Relaxed structures from a DFT study of these cases:
- Mo(CO)6 adsorbed on a full inhibitor layer of 2,2,6,6-tetramethyl-3,5-heptanedione (enol) (bound by Hthd → C11H19O2* + ½ H2; 1.3 per nm²) on bare Mo(110)
- the reaction Mo(CO)6 → Mo(CO)5* + CO* at a full inhibitor layer of 2,2,6,6-tetramethyl-3,5-heptanedione (enol) (bound by Hthd → C11H19O2* + ½ H2; 1.3 per nm²) on bare Mo(110)
- the reaction Mo(CO)6 → Mo(CO)6* (between the inhibitors) at a full inhibitor layer of 2,2,6,6-tetramethyl-3,5-heptanedione (enol) (bound by Hthd → C11H19O2* + ½ H2; 1.3 per nm²) on bare Mo(110)
- Mo(CO)6 adsorbed on a full inhibitor layer of 2,2,6,6-tetramethyl-3,5-heptanedione (enol) (bound by Hthd → C11H19O2* + ½ H2; 1.3 per nm²), less one molecule per cell, on bare Mo(110)
- the reaction Mo(CO)6 → Mo(CO)5* + CO* at a full inhibitor layer of 2,2,6,6-tetramethyl-3,5-heptanedione (enol) (bound by Hthd → C11H19O2* + ½ H2; 1.3 per nm²), less one molecule per cell, on bare Mo(110)

They can include metastable forms and reference structures, such as a clean host or a free molecule. Learned potentials proposed many of the starting structures, and made any amorphous part.

A slab (C28H38Mo89O10), relaxed in r2SCAN+rVV10 with the first 44 atoms held:
165
Lattice="12.9631 0 0 -6.1003 11.8623 0 0 0 27.5" pbc="T T F"
Mo 6.482 0 6
Mo 9.15 0.539 6
Mo 11.819 1.078 6
Mo 1.525 1.618 6
Mo 4.194 2.157 6
Mo 6.863 2.696 6
Mo 9.532 3.235 6
Mo -0.762 3.774 6
Mo 1.906 4.314 6
Mo 4.575 4.853 6
Mo 7.244 5.392 6
Mo -3.05 5.931 6
Mo -0.381 6.47 6
Mo 2.288 7.01 6
Mo 4.957 7.549 6
Mo 7.625 8.088 6
Mo -2.669 8.627 6
Mo 0 9.166 6
Mo 2.669 9.706 6
Mo 5.338 10.245 6
Mo -4.957 10.784 6
Mo -2.288 11.323 6
Mo 0 0 8.223
Mo 2.669 0.539 8.223
Mo 5.338 1.078 8.223
Mo 8.007 1.618 8.223
Mo 10.676 2.157 8.223
Mo 0.381 2.696 8.223
Mo 3.05 3.235 8.223
Mo 5.719 3.774 8.223
Mo 8.388 4.314 8.223
Mo -1.906 4.853 8.223
Mo 0.763 5.392 8.223
Mo 3.431 5.931 8.223
Mo 6.1 6.47 8.223
Mo 8.769 7.01 8.223
Mo -1.525 7.549 8.223
Mo 1.144 8.088 8.223
Mo 3.813 8.627 8.223
Mo 6.482 9.166 8.223
Mo -3.813 9.706 8.223
Mo -1.144 10.245 8.223
Mo 1.525 10.784 8.223
Mo 4.194 11.323 8.223
Mo 9.157 0.531 10.435
Mo 11.804 1.098 10.426
Mo 1.506 1.629 10.441
Mo 4.579 4.869 10.444
Mo -2.667 8.605 10.427
Mo 2.685 9.695 10.433
Mo 5.331 10.266 10.436
Mo 6.49 0.02 10.507
Mo 4.185 2.155 10.455
Mo 6.846 2.699 10.499
Mo 9.525 3.245 10.482
Mo -0.759 3.786 10.464
Mo 1.914 4.313 10.452
Mo 7.24 5.393 10.489
Mo 9.906 5.909 10.452
Mo -0.391 6.467 10.453
Mo 2.285 7.011 10.457
Mo 4.972 7.552 10.476
Mo 7.64 8.085 10.497
Mo 0.02 9.185 10.457
Mo -4.956 10.781 10.51
Mo -2.288 11.33 10.451
Mo 3.033 3.234 12.546
Mo -1.495 7.537 12.52
Mo 4.187 11.325 12.531
Mo 10.704 2.159 12.563
Mo 0.391 2.732 12.584
Mo 0.795 5.397 12.577
Mo 3.419 5.91 12.588
Mo 8.718 7.022 12.647
Mo 1.153 8.055 12.597
Mo 3.819 8.626 12.579
Mo -3.699 9.713 12.649
Mo -1.178 10.218 12.569
Mo 0.016 0.023 12.654
Mo 2.651 0.516 12.698
Mo 5.245 1.022 12.692
Mo 8.133 1.607 12.714
Mo 5.75 3.747 12.652
Mo 8.444 4.411 12.661
Mo -1.881 4.881 12.69
Mo 6.026 6.388 12.659
Mo 6.373 9.227 12.731
Mo 1.589 10.771 12.699
O 6.258 2.199 14.1
O 8.233 8.568 14.09
O -0.595 11.368 14.217
O -3.575 11.083 14.341
C 7.7 0.343 14.725
H 7.38 4.442 14.75
C 7.022 10.576 14.663
C 0.693 11.051 14.703
C -4.834 11.579 14.669
C 7.435 1.78 14.751
H 9.139 3.97 14.82
H 6.92 6.455 14.782
C 7.111 9.104 14.751
H 2.474 2.276 14.947
H 5.191 7.001 14.939
H 0.373 8.232 14.933
H -0.057 2.15 15.133
O -1.733 5.089 15.072
H 6.164 10.929 15.227
H 8.62 0.13 15.256
C 8.196 4.053 15.388
H -1.149 9.045 15.375
C 6.158 6.903 15.453
H 2.588 9.256 15.525
H 3.502 1.033 15.699
C -0.118 8.86 15.695
C 2.569 1.589 15.803
C 1.351 0.668 15.894
C 7.812 2.679 15.923
C 6.649 8.267 15.94
C 0.663 10.144 15.946
C 0.107 1.538 16.032
H 9.85 1.937 16.03
H 4.712 9.221 15.959
H 12.159 0.957 16.197
H 8.342 4.795 16.176
C -1.718 5.224 16.218
H 5.77 3.329 16.31
H 6.03 6.193 16.275
H 8.627 7.478 16.383
C 2.075 9.738 16.363
H -0.139 8.265 16.609
C 8.997 2.107 16.697
H 2.629 2.209 16.702
C 5.497 8.952 16.67
H 2.677 10.585 16.702
C 6.589 2.839 16.842
H -1.008 11.248 16.808
H 0.235 2.214 16.878
C 7.837 8.043 16.887
C -0.011 10.907 17.097
H -3.706 11.025 17.066
H 8.748 1.17 17.198
H 6.226 1.874 17.197
H 2.025 9.024 17.189
H 8.262 8.986 17.223
H 5.815 9.853 17.196
C -4.576 11.679 17.162
H 5.068 8.268 17.405
H -5.457 11.066 17.352
H 0.589 11.773 17.378
H 9.304 2.82 17.463
O 1.609 5.93 17.556
H 6.851 3.449 17.709
C 0.507 5.782 17.81
H 7.512 7.477 17.764
H 1.677 0.462 18.031
H -0.109 10.267 17.977
C -1.943 7.515 18.185
Mo -1.494 5.511 18.255
O -2.257 8.608 18.287
C -1.255 3.516 18.676
C 9.493 5.259 18.708
O -1.194 2.433 19.035
O 8.394 5.134 19.001
C -1.07 5.835 20.228
O -0.802 6.022 21.323

A slab (C28H38Mo89O10), relaxed in r2SCAN+rVV10 with the first 44 atoms held:
165
Lattice="12.9631 0 0 -6.1003 11.8623 0 0 0 27.5" pbc="T T F"
Mo 6.482 0 6
Mo 9.15 0.539 6
Mo 11.819 1.078 6
Mo 1.525 1.618 6
Mo 4.194 2.157 6
Mo 6.863 2.696 6
Mo 9.532 3.235 6
Mo -0.762 3.774 6
Mo 1.906 4.314 6
Mo 4.575 4.853 6
Mo 7.244 5.392 6
Mo -3.05 5.931 6
Mo -0.381 6.47 6
Mo 2.288 7.01 6
Mo 4.957 7.549 6
Mo 7.625 8.088 6
Mo -2.669 8.627 6
Mo 0 9.166 6
Mo 2.669 9.706 6
Mo 5.338 10.245 6
Mo -4.957 10.784 6
Mo -2.288 11.323 6
Mo 0 0 8.223
Mo 2.669 0.539 8.223
Mo 5.338 1.078 8.223
Mo 8.007 1.618 8.223
Mo 10.676 2.157 8.223
Mo 0.381 2.696 8.223
Mo 3.05 3.235 8.223
Mo 5.719 3.774 8.223
Mo 8.388 4.314 8.223
Mo -1.906 4.853 8.223
Mo 0.763 5.392 8.223
Mo 3.431 5.931 8.223
Mo 6.1 6.47 8.223
Mo 8.769 7.01 8.223
Mo -1.525 7.549 8.223
Mo 1.144 8.088 8.223
Mo 3.813 8.627 8.223
Mo 6.482 9.166 8.223
Mo -3.813 9.706 8.223
Mo -1.144 10.245 8.223
Mo 1.525 10.784 8.223
Mo 4.194 11.323 8.223
Mo 9.155 0.525 10.439
Mo 11.805 1.093 10.428
Mo 4.192 2.172 10.433
Mo 1.912 4.31 10.448
Mo 4.579 4.87 10.442
Mo 9.909 5.911 10.444
Mo -0.386 6.474 10.445
Mo -2.668 8.609 10.431
Mo 2.683 9.692 10.431
Mo 5.334 10.261 10.439
Mo 6.487 0.016 10.513
Mo 1.511 1.607 10.464
Mo 6.848 2.698 10.501
Mo 9.516 3.236 10.47
Mo -0.756 3.78 10.461
Mo 7.243 5.392 10.49
Mo 2.281 7.006 10.457
Mo 4.972 7.549 10.469
Mo 7.641 8.084 10.501
Mo 0.014 9.181 10.462
Mo -4.961 10.769 10.514
Mo -2.288 11.324 10.456
Mo 3.032 3.245 12.55
Mo -1.505 7.539 12.539
Mo 4.193 11.324 12.531
Mo 2.71 0.554 12.615
Mo 10.698 2.163 12.571
Mo 0.387 2.735 12.598
Mo 5.755 3.748 12.649
Mo -1.886 4.877 12.59
Mo 0.771 5.393 12.591
Mo 3.412 5.907 12.58
Mo 8.727 7.032 12.65
Mo 1.141 8.047 12.597
Mo 3.795 8.62 12.573
Mo -1.183 10.221 12.603
Mo 12.923 0.033 12.705
Mo 5.232 1.033 12.699
Mo 8.136 1.595 12.717
Mo 8.456 4.407 12.664
Mo 6.026 6.38 12.662
Mo 6.355 9.197 12.717
Mo -3.705 9.74 12.694
Mo 1.573 10.757 12.71
O 6.271 2.211 14.101
O 8.217 8.566 14.104
O -3.859 11.214 14.264
O -0.661 11.404 14.251
C 7.671 0.33 14.724
H 7.502 4.429 14.71
H 6.915 6.361 14.717
C 6.847 10.47 14.715
C 0.627 11.061 14.715
C -5.146 11.582 14.707
C 7.442 1.775 14.754
C 7.049 9.019 14.752
H 9.26 3.953 14.88
H 5.169 6.877 14.898
H 1.672 2.468 15.043
H 0.019 8.294 15.02
H 8.583 0.093 15.26
H 5.943 10.729 15.253
C 8.286 4.035 15.39
C 6.144 6.778 15.4
H 3.008 1.41 15.541
H -0.729 1.79 15.498
H 2.385 9.078 15.516
H -1.369 9.27 15.544
C 2.008 1.758 15.813
C -0.348 8.975 15.803
C 7.85 2.673 15.921
O -1.671 5.325 15.879
C 6.617 8.133 15.92
C 1.023 0.601 15.976
H 9.857 1.858 16.03
H 4.644 9.017 16.02
C 0.576 10.178 15.981
H 8.387 4.782 16.182
H 6.032 6.04 16.198
C -0.344 1.185 16.327
H 5.828 3.388 16.299
H 8.618 7.362 16.313
C 1.964 9.655 16.346
H 11.879 0.415 16.559
H 2.662 10.458 16.596
C 9.019 2.074 16.7
H -0.381 8.403 16.735
C 5.466 8.768 16.696
H 2.085 2.312 16.754
C 6.631 2.879 16.837
C 7.828 7.905 16.841
H -3.646 11.088 16.874
H -0.934 11.471 16.877
C -1.657 5.551 16.997
C 0.028 11.024 17.142
C -4.58 11.59 17.14
H 8.742 1.158 17.225
H -0.253 1.823 17.209
H 6.238 1.93 17.199
H 8.245 8.848 17.188
H 1.896 9.001 17.219
H 5.773 9.673 17.224
H 9.364 2.795 17.447
H 5.088 8.058 17.435
H -5.321 10.833 17.399
H 0.727 11.822 17.397
H 6.912 3.489 17.698
H 7.522 7.318 17.711
H 1.699 0.339 18.028
H -0.113 10.406 18.031
O 1.476 6.73 18.744
O -2.496 8.968 18.69
C 0.376 6.442 18.843
C -2.175 7.877 18.776
Mo -1.605 5.914 19.025
C 9.386 5.387 19.192
O 8.286 5.093 19.295
C -1.063 3.965 19.37
O -0.772 2.884 19.594
C -1.515 6.251 21.046
O -1.46 6.434 22.172

A slab (C28H38Mo89O10), relaxed in r2SCAN+rVV10 with the first 44 atoms held:
165
Lattice="12.9631 0 0 -6.1003 11.8623 0 0 0 27.5" pbc="T T F"
Mo 6.482 0 6
Mo 9.15 0.539 6
Mo 11.819 1.078 6
Mo 1.525 1.618 6
Mo 4.194 2.157 6
Mo 6.863 2.696 6
Mo 9.532 3.235 6
Mo -0.762 3.774 6
Mo 1.906 4.314 6
Mo 4.575 4.853 6
Mo 7.244 5.392 6
Mo -3.05 5.931 6
Mo -0.381 6.47 6
Mo 2.288 7.01 6
Mo 4.957 7.549 6
Mo 7.625 8.088 6
Mo -2.669 8.627 6
Mo 0 9.166 6
Mo 2.669 9.706 6
Mo 5.338 10.245 6
Mo -4.957 10.784 6
Mo -2.288 11.323 6
Mo 0 0 8.223
Mo 2.669 0.539 8.223
Mo 5.338 1.078 8.223
Mo 8.007 1.618 8.223
Mo 10.676 2.157 8.223
Mo 0.381 2.696 8.223
Mo 3.05 3.235 8.223
Mo 5.719 3.774 8.223
Mo 8.388 4.314 8.223
Mo -1.906 4.853 8.223
Mo 0.763 5.392 8.223
Mo 3.431 5.931 8.223
Mo 6.1 6.47 8.223
Mo 8.769 7.01 8.223
Mo -1.525 7.549 8.223
Mo 1.144 8.088 8.223
Mo 3.813 8.627 8.223
Mo 6.482 9.166 8.223
Mo -3.813 9.706 8.223
Mo -1.144 10.245 8.223
Mo 1.525 10.784 8.223
Mo 4.194 11.323 8.223
Mo 9.146 0.505 10.418
Mo 4.206 2.168 10.408
Mo 1.919 4.308 10.438
Mo -0.423 6.491 10.393
Mo 2.283 7.012 10.445
Mo -2.694 8.627 10.428
Mo 2.68 9.684 10.418
Mo 5.339 10.247 10.448
Mo -2.29 11.327 10.444
Mo 6.487 0.016 10.507
Mo 11.813 1.085 10.464
Mo 1.513 1.608 10.483
Mo 6.852 2.696 10.492
Mo 9.528 3.239 10.454
Mo -0.746 3.769 10.463
Mo 4.573 4.873 10.461
Mo 7.256 5.396 10.473
Mo 9.908 5.925 10.46
Mo 4.969 7.542 10.468
Mo 7.637 8.083 10.503
Mo 0.018 9.191 10.453
Mo -4.98 10.773 10.541
Mo 0.757 5.553 12.532
Mo -1.503 7.634 12.512
Mo 4.161 11.198 12.524
Mo 2.701 0.605 12.589
Mo 10.583 1.992 12.612
Mo 3.031 3.234 12.589
Mo 5.817 3.74 12.616
Mo 8.44 4.357 12.646
Mo 6.061 6.37 12.63
Mo 1.157 8.11 12.61
Mo 3.786 8.556 12.576
Mo -1.198 10.278 12.603
Mo 5.208 1.07 12.697
Mo 8.139 1.564 12.705
Mo -1.848 4.725 12.731
Mo 3.454 5.897 12.692
Mo 8.805 6.947 12.71
Mo 6.357 9.194 12.734
Mo -3.734 9.755 12.663
Mo 1.555 10.746 12.732
Mo 0.455 2.792 12.759
Mo 12.923 0.022 12.863
C 1.709 4.371 13.949
O 6.202 2.247 14.13
C -1.161 3.208 14.079
O 8.19 8.547 14.063
O 11.953 1.861 14.215
C -1.645 6.199 14.181
O -3.944 11.16 14.174
O -0.69 11.462 14.239
O 2.99 4.506 14.357
O -2.496 7.15 14.404
H 7.528 4.445 14.637
H 6.776 6.242 14.626
C 7.64 0.381 14.713
C 7.4 1.819 14.736
C 0.592 11.12 14.724
H 9.295 3.963 14.835
C 7.014 8.91 14.756
C 6.813 10.355 14.797
C -5.159 11.433 14.824
H 5.052 6.86 14.871
H -0.028 8.416 15.06
Mo -0.275 4.881 15.194
H 8.549 0.146 15.254
C 8.314 4.062 15.324
C 6.031 6.677 15.335
H 1.803 2.207 15.375
H 5.934 10.607 15.379
H -1.416 9.397 15.545
H 3.147 1.069 15.564
H 2.381 9.246 15.638
C -0.407 9.093 15.835
C 7.86 2.718 15.885
C 1.079 6.163 15.902
C 6.613 7.97 15.899
C 2.209 1.416 16.007
H 9.855 1.852 15.976
C 0.515 10.291 16.019
H 8.418 4.827 16.095
H 5.901 5.908 16.098
H 8.604 7.101 16.098
C 1.222 0.263 16.176
H 4.682 8.925 16.193
H 5.854 3.469 16.302
O 1.967 6.751 16.345
H -0.552 1.529 16.356
C 1.902 9.813 16.442
C -1.609 5.437 16.546
H -3.388 10.561 16.559
C 9.033 2.107 16.652
C 7.857 7.595 16.72
H 2.556 10.644 16.72
C 6.672 2.972 16.829
C 0.448 3.911 16.813
H -0.481 8.518 16.761
C 5.545 8.607 16.786
H -1.005 11.646 16.806
C -0.049 0.726 16.888
H 2.442 1.847 16.982
H 6.106 11.767 17.023
C -4.201 11.074 17.077
C -0.074 11.176 17.13
H 8.739 1.214 17.207
H 6.281 2.045 17.245
H 8.335 8.463 17.168
O -2.355 5.806 17.346
H 1.82 9.157 17.31
H 5.93 9.464 17.34
H 6.734 0.093 17.415
H 9.413 2.839 17.369
H -4.928 10.337 17.416
H 7.571 6.912 17.525
H 5.189 7.87 17.509
H 6.993 3.612 17.654
H 0.215 1.088 17.882
O 0.787 3.589 17.864
H -0.283 10.574 18.017
H -3.789 11.565 17.961

A slab (C28H38Mo89O10), relaxed in r2SCAN+rVV10 with the first 44 atoms held:
165
Lattice="12.9631 0 0 -6.1003 11.8623 0 0 0 27.5" pbc="T T F"
Mo 6.482 0 6
Mo 9.15 0.539 6
Mo 11.819 1.078 6
Mo 1.525 1.618 6
Mo 4.194 2.157 6
Mo 6.863 2.696 6
Mo 9.532 3.235 6
Mo -0.762 3.774 6
Mo 1.906 4.314 6
Mo 4.575 4.853 6
Mo 7.244 5.392 6
Mo -3.05 5.931 6
Mo -0.381 6.47 6
Mo 2.288 7.01 6
Mo 4.957 7.549 6
Mo 7.625 8.088 6
Mo -2.669 8.627 6
Mo 0 9.166 6
Mo 2.669 9.706 6
Mo 5.338 10.245 6
Mo -4.957 10.784 6
Mo -2.288 11.323 6
Mo 0 0 8.223
Mo 2.669 0.539 8.223
Mo 5.338 1.078 8.223
Mo 8.007 1.618 8.223
Mo 10.676 2.157 8.223
Mo 0.381 2.696 8.223
Mo 3.05 3.235 8.223
Mo 5.719 3.774 8.223
Mo 8.388 4.314 8.223
Mo -1.906 4.853 8.223
Mo 0.763 5.392 8.223
Mo 3.431 5.931 8.223
Mo 6.1 6.47 8.223
Mo 8.769 7.01 8.223
Mo -1.525 7.549 8.223
Mo 1.144 8.088 8.223
Mo 3.813 8.627 8.223
Mo 6.482 9.166 8.223
Mo -3.813 9.706 8.223
Mo -1.144 10.245 8.223
Mo 1.525 10.784 8.223
Mo 4.194 11.323 8.223
Mo 9.156 0.514 10.444
Mo 4.207 2.171 10.408
Mo 1.921 4.303 10.426
Mo -3.057 5.952 10.436
Mo -0.412 6.483 10.399
Mo -2.695 8.614 10.446
Mo 2.673 9.683 10.434
Mo 5.316 10.262 10.436
Mo 6.492 0.014 10.516
Mo 11.816 1.095 10.481
Mo 1.522 1.604 10.465
Mo 6.851 2.695 10.492
Mo 9.536 3.234 10.463
Mo -0.747 3.763 10.46
Mo 4.581 4.867 10.454
Mo 7.26 5.4 10.471
Mo 2.279 7.005 10.459
Mo 4.97 7.545 10.457
Mo 7.621 8.09 10.462
Mo 0.009 9.174 10.49
Mo -4.976 10.763 10.497
Mo -2.284 11.315 10.453
Mo 4.186 11.265 12.536
Mo 2.701 0.636 12.555
Mo 3.02 3.201 12.597
Mo 5.8 3.747 12.616
Mo 8.413 4.33 12.616
Mo -1.906 4.85 12.633
Mo 0.83 5.451 12.572
Mo 3.516 5.925 12.632
Mo 1.16 8.085 12.64
Mo 3.76 8.58 12.591
Mo -1.215 10.231 12.624
Mo 5.226 1.059 12.696
Mo 8.148 1.58 12.724
Mo 10.634 2.057 12.672
Mo 0.372 2.75 12.692
Mo 6.078 6.392 12.65
Mo 8.792 6.974 12.701
Mo -1.432 7.552 12.653
Mo 6.328 9.172 12.684
Mo -3.751 9.714 12.686
Mo 6.866 11.853 12.731
Mo 1.555 10.743 12.764
C 1.994 4.671 13.939
O -4.212 11.252 14.019
O 6.235 2.245 14.113
C -1.207 3.634 14.11
O 8.014 8.655 14.07
C -2.384 6.519 14.22
O -0.683 11.47 14.229
O -1.095 2.366 14.421
O 3.113 4.457 14.511
C 7.652 0.386 14.721
H 7.545 4.468 14.659
H 7.071 6.393 14.733
H 5.239 6.646 14.679
O 9.398 6.619 14.7
C 6.837 9.025 14.744
C 6.607 10.459 14.748
C 7.414 1.826 14.754
H 9.3 3.952 14.836
C 0.583 11.139 14.758
C -5.377 11.55 14.773
Mo -0.664 5.504 15.151
H -0.356 8.587 15.214
H 8.551 0.146 15.276
H 2.617 1.687 15.286
C 8.329 4.063 15.336
C 6.169 6.69 15.291
H 5.703 10.719 15.288
H 1.029 2.452 15.461
H 4.28 8.697 15.526
H 2.153 9.102 15.694
C 6.338 8.098 15.848
H -1.587 9.7 15.81
C 1.72 1.743 15.913
C 7.858 2.734 15.902
C 0.996 6.335 15.911
H 9.851 1.878 16.011
C -0.591 9.298 16.008
C 1.095 0.363 16.1
H 8.461 4.83 16.102
H 6.038 5.942 16.074
C 0.463 10.389 16.094
H -2.991 11.414 16.213
H 5.849 3.498 16.277
O 1.984 6.664 16.401
C 4.978 8.566 16.359
H 12.004 0.956 16.522
C 1.803 9.774 16.479
C -0.521 4.181 16.599
C -1.731 6.261 16.601
H 2.572 10.532 16.648
C 9.023 2.127 16.683
H 8.347 7.802 16.653
C 6.662 3.018 16.828
H -4.22 10.293 16.795
C -3.93 11.342 16.763
H 5.255 0.091 16.868
H 2.024 2.145 16.883
H 5.042 9.504 16.912
C -0.13 0.444 17.012
H 4.556 7.812 17.026
C 7.347 8.052 17.007
H -0.631 8.748 16.951
H 8.737 1.231 17.236
C 0.024 11.375 17.188
H 6.268 2.113 17.282
H 6.408 11.311 17.32
H 6.931 0.2 17.441
H 9.396 2.86 17.402
H 1.702 9.199 17.402
O -0.548 3.48 17.516
O -2.377 6.658 17.473
H 7.378 9.009 17.529
H 6.98 3.691 17.628
H 7.039 7.292 17.73
H -3.755 11.684 17.787
H 0.122 1.006 17.911
H -0.246 10.827 18.093

A slab (C17H19Mo89O8), relaxed in r2SCAN+rVV10 with the first 44 atoms held:
133
Lattice="12.9631 0 0 -6.1003 11.8623 0 0 0 25" pbc="T T F"
Mo 6.482 0 6
Mo 9.15 0.539 6
Mo 11.819 1.078 6
Mo 1.525 1.618 6
Mo 4.194 2.157 6
Mo 6.863 2.696 6
Mo 9.532 3.235 6
Mo -0.762 3.774 6
Mo 1.906 4.314 6
Mo 4.575 4.853 6
Mo 7.244 5.392 6
Mo -3.05 5.931 6
Mo -0.381 6.47 6
Mo 2.288 7.01 6
Mo 4.957 7.549 6
Mo 7.625 8.088 6
Mo -2.669 8.627 6
Mo 0 9.166 6
Mo 2.669 9.706 6
Mo 5.338 10.245 6
Mo -4.957 10.784 6
Mo -2.288 11.323 6
Mo 0 0 8.223
Mo 2.669 0.539 8.223
Mo 5.338 1.078 8.223
Mo 8.007 1.618 8.223
Mo 10.676 2.157 8.223
Mo 0.381 2.696 8.223
Mo 3.05 3.235 8.223
Mo 5.719 3.774 8.223
Mo 8.388 4.314 8.223
Mo -1.906 4.853 8.223
Mo 0.763 5.392 8.223
Mo 3.431 5.931 8.223
Mo 6.1 6.47 8.223
Mo 8.769 7.01 8.223
Mo -1.525 7.549 8.223
Mo 1.144 8.088 8.223
Mo 3.813 8.627 8.223
Mo 6.482 9.166 8.223
Mo -3.813 9.706 8.223
Mo -1.144 10.245 8.223
Mo 1.525 10.784 8.223
Mo 4.194 11.323 8.223
Mo 9.147 0.525 10.424
Mo 11.81 1.111 10.433
Mo 7.272 5.361 10.409
Mo -3.019 5.915 10.434
Mo 7.608 8.086 10.441
Mo -2.655 8.577 10.393
Mo 2.646 9.71 10.428
Mo 5.32 10.266 10.436
Mo 6.455 0.034 10.492
Mo 1.538 1.611 10.493
Mo 4.185 2.165 10.476
Mo 6.837 2.699 10.487
Mo 9.531 3.221 10.456
Mo -0.737 3.786 10.46
Mo 1.945 4.336 10.474
Mo 4.595 4.88 10.485
Mo -0.344 6.48 10.459
Mo 2.307 7.025 10.495
Mo 4.956 7.555 10.467
Mo -0.002 9.165 10.48
Mo -4.966 10.789 10.456
Mo -2.305 11.31 10.482
Mo -1.872 4.855 12.546
Mo 4.209 11.337 12.527
Mo 12.907 0.015 12.625
Mo 10.725 2.179 12.57
Mo 0.408 2.765 12.589
Mo 3.063 3.255 12.588
Mo 8.461 4.345 12.628
Mo 0.816 5.415 12.599
Mo 6.167 6.409 12.634
Mo 8.736 6.967 12.586
Mo 3.835 8.67 12.623
Mo -3.761 9.646 12.618
Mo -1.228 10.188 12.576
Mo 2.637 0.584 12.732
Mo 8.136 1.636 12.665
Mo 5.781 3.744 12.667
Mo 3.421 5.941 12.733
Mo -1.522 7.559 12.709
Mo 1.097 8.085 12.672
Mo 6.418 9.26 12.679
Mo 1.548 10.802 12.677
Mo 5.23 0.99 12.76
C 5.382 7.716 13.966
C -4.984 10.533 13.959
O 6.394 2.155 14.118
O -0.286 11.288 14.116
C -3.314 7.575 14.318
O 4.126 7.568 14.433
O -4.96 11.795 14.405
C 7.91 0.35 14.742
C 7.617 1.778 14.73
H 9.18 4.125 14.651
H 0.044 8.423 14.704
C 0.958 11.041 14.735
O -2.181 7.466 14.831
H 7.393 4.523 14.896
H 1.877 8.331 14.87
Mo 7.561 8.417 14.975
H 8.858 0.165 15.231
C 8.302 4.107 15.348
C 0.919 8.576 15.364
H 10.19 2.083 15.595
C 8.107 2.684 15.854
C 6.299 9.612 15.943
C 0.958 10.019 15.881
H 8.588 4.79 16.148
H 3.126 10.032 16.11
C 6.976 6.95 16.209
H 0.798 7.853 16.174
H -1.194 10.129 16.182
C -4.077 9.051 16.316
C 9.454 2.202 16.4
O 5.627 10.35 16.51
H 6.091 3.046 16.604
C 2.228 10.153 16.72
C -0.278 10.286 16.747
H 9.375 1.257 16.937
C 7.051 2.679 16.971
O 6.563 6.199 16.977
H 9.843 2.946 17.097
O -3.352 9.385 17.139
H -0.278 11.313 17.118
H 2.273 11.114 17.236
H 6.912 1.667 17.358
H 2.24 9.368 17.478
H -0.29 9.61 17.605
H 7.368 3.323 17.794

A slab (C17H19Mo89O8), relaxed in r2SCAN+rVV10 with the first 44 atoms held:
133
Lattice="12.9631 0 0 -6.1003 11.8623 0 0 0 25" pbc="T T F"
Mo 6.482 0 6
Mo 9.15 0.539 6
Mo 11.819 1.078 6
Mo 1.525 1.618 6
Mo 4.194 2.157 6
Mo 6.863 2.696 6
Mo 9.532 3.235 6
Mo -0.762 3.774 6
Mo 1.906 4.314 6
Mo 4.575 4.853 6
Mo 7.244 5.392 6
Mo -3.05 5.931 6
Mo -0.381 6.47 6
Mo 2.288 7.01 6
Mo 4.957 7.549 6
Mo 7.625 8.088 6
Mo -2.669 8.627 6
Mo 0 9.166 6
Mo 2.669 9.706 6
Mo 5.338 10.245 6
Mo -4.957 10.784 6
Mo -2.288 11.323 6
Mo 0 0 8.223
Mo 2.669 0.539 8.223
Mo 5.338 1.078 8.223
Mo 8.007 1.618 8.223
Mo 10.676 2.157 8.223
Mo 0.381 2.696 8.223
Mo 3.05 3.235 8.223
Mo 5.719 3.774 8.223
Mo 8.388 4.314 8.223
Mo -1.906 4.853 8.223
Mo 0.763 5.392 8.223
Mo 3.431 5.931 8.223
Mo 6.1 6.47 8.223
Mo 8.769 7.01 8.223
Mo -1.525 7.549 8.223
Mo 1.144 8.088 8.223
Mo 3.813 8.627 8.223
Mo 6.482 9.166 8.223
Mo -3.813 9.706 8.223
Mo -1.144 10.245 8.223
Mo 1.525 10.784 8.223
Mo 4.194 11.323 8.223
Mo 9.151 0.533 10.424
Mo 1.532 1.609 10.442
Mo -0.741 3.778 10.438
Mo 4.578 4.848 10.413
Mo 7.263 5.364 10.439
Mo -3.028 5.912 10.425
Mo -2.691 8.606 10.446
Mo 2.665 9.743 10.44
Mo 6.467 0.033 10.489
Mo 11.816 1.083 10.47
Mo 4.19 2.173 10.454
Mo 6.848 2.701 10.482
Mo 9.541 3.228 10.46
Mo 1.921 4.333 10.48
Mo -0.362 6.483 10.469
Mo 2.295 7.037 10.491
Mo 4.968 7.547 10.504
Mo 7.632 8.058 10.451
Mo -0.001 9.195 10.469
Mo 5.322 10.247 10.466
Mo -4.978 10.764 10.494
Mo -2.29 11.322 10.454
Mo 0.046 0.12 12.62
Mo 2.637 0.52 12.591
Mo 10.725 2.214 12.584
Mo 0.404 2.74 12.611
Mo 3.072 3.177 12.569
Mo 5.765 3.7 12.647
Mo 8.491 4.378 12.596
Mo -1.852 4.896 12.573
Mo 6.142 6.34 12.59
Mo 8.768 7.014 12.633
Mo -1.534 7.534 12.572
Mo -3.805 9.75 12.646
Mo -1.246 10.161 12.574
Mo 5.263 1.049 12.711
Mo 8.139 1.629 12.674
Mo 0.754 5.361 12.656
Mo 3.566 5.84 12.654
Mo 1.117 8.118 12.651
Mo 3.689 8.699 12.675
Mo 1.505 10.821 12.74
Mo 4.224 11.355 12.655
Mo 6.37 9.25 12.763
C 2.861 7.337 13.962
C 7.025 7.605 13.997
O -0.342 11.372 14.035
O 6.39 2.228 14.114
O 1.829 6.513 14.234
O 8.104 8.423 14.188
C 5.021 9.949 14.17
C 7.851 0.415 14.744
C 7.611 1.848 14.732
H 9.065 4.328 14.672
O 4.626 11.008 14.769
C 0.83 11.145 14.79
H 7.258 4.535 14.926
Mo 4.969 7.668 14.937
H 8.781 0.182 15.246
H -0.723 8.877 15.237
H 10.229 2.3 15.356
C 8.198 4.198 15.368
C 4.959 5.765 15.499
H 0.97 8.377 15.457
C 8.147 2.75 15.841
O 4.898 4.696 15.94
C 0.153 8.954 15.891
C 0.556 10.41 16.104
C 9.567 2.33 16.232
H 8.425 4.888 16.185
C 6.238 8.361 16.345
H -1.545 10.981 16.253
C 3.642 7.708 16.447
H 2.692 10.141 16.452
H 9.601 1.353 16.715
H 6.192 2.861 16.809
H -0.106 8.491 16.847
C -0.612 11.134 16.799
H 5.665 0.345 16.869
H 9.976 3.062 16.932
C 1.801 10.472 16.99
C 7.228 2.65 17.07
O 6.945 8.744 17.158
O 2.959 7.57 17.359
H 1.98 11.486 17.351
H 7.286 1.653 17.509
H 7.542 3.369 17.83
H -0.737 10.739 17.809
H 1.667 9.825 17.857
